Relaxed crystal structures

ErAu4 (I4/m), relaxed in r2SCAN:
{"group": "I4/m", "cell": {"a": 6.696, "c": 4.189}, "sites": [["Er", "2a", 0, 0, 0], ["Au", "8h", 0.2, 0.4014, 0]]}

HfAu4 (P21/m), relaxed in r2SCAN:
{"group": "P2_1/m", "cell": {"a": 5.034, "b": 4.892, "c": 7.608, "beta": 108.4}, "sites": [["Hf", "2e", 0.065, 0.25, 0.808], ["Au", "2e", 0.2519, 0.25, 0.2032], ["Au", "2e", 0.4721, 0.25, 0.6118], ["Au", "2e", 0.6643, 0.25, 0.0072], ["Au", "2e", 0.871, 0.25, 0.4075]]}

HfAu4 (C2/c), relaxed in r2SCAN:
{"group": "C2/c", "cell": {"a": 14.491, "b": 5.016, "c": 7.611, "beta": 139.76}, "sites": [["Hf", "4e", 0, 0.1881, 0.25], ["Au", "8f", 0.2006, 0.1895, 0.2549], ["Au", "8f", 0.4027, 0.1952, 0.2553]]}

ScAu4 (C2/c), relaxed in r2SCAN:
{"group": "C2/c", "cell": {"a": 14.573, "b": 5.039, "c": 7.545, "beta": 139.87}, "sites": [["Sc", "4e", 0, 0.1784, 0.25], ["Au", "8f", 0.1977, 0.1778, 0.2481], ["Au", "8f", 0.4006, 0.1799, 0.2513]]}

ScAu4 (P21/m), relaxed in r2SCAN:
{"group": "P2_1/m", "cell": {"a": 5.066, "b": 4.885, "c": 7.617, "beta": 108.81}, "sites": [["Sc", "2e", 0.0625, 0.25, 0.8093], ["Au", "2e", 0.2585, 0.25, 0.2062], ["Au", "2e", 0.4641, 0.25, 0.6088], ["Au", "2e", 0.6655, 0.25, 0.0046], ["Au", "2e", 0.8645, 0.25, 0.4041]]}
